Relaxed crystal structures

Ba2LuSbO6 (Fm-3m), relaxed in r2SCAN:
{"group": "Fm-3m", "cell": {"a": 8.381}, "sites": [["Ba", "8c", 0.25, 0.25, 0.25], ["Lu", "4a", 0, 0, 0], ["Sb", "4b", 0.5, 0.5, 0.5], ["O", "24e", 0.2619, 0, 0]]}

Ba2ScSbO6 (Fm-3m), relaxed in r2SCAN:
{"group": "Fm-3m", "cell": {"a": 8.224}, "sites": [["Ba", "8c", 0.25, 0.25, 0.25], ["Sc", "4a", 0, 0, 0], ["Sb", "4b", 0.5, 0.5, 0.5], ["O", "24e", 0.2568, 0, 0]]}

Ba2HoNbO6 (Fm-3m), relaxed in r2SCAN:
{"group": "Fm-3m", "cell": {"a": 8.442}, "sites": [["Ba", "8c", 0.25, 0.25, 0.25], ["Ho", "4a", 0, 0, 0], ["Nb", "4b", 0.5, 0.5, 0.5], ["O", "24e", 0.2635, 0, 0]]}

Ba2ZnTeO6 (Fm-3m), relaxed in r2SCAN:
{"group": "Fm-3m", "cell": {"a": 8.144}, "sites": [["Ba", "8c", 0.25, 0.25, 0.25], ["Zn", "4a", 0, 0, 0], ["Te", "4b", 0.5, 0.5, 0.5], ["O", "24e", 0.2621, 0, 0]]}
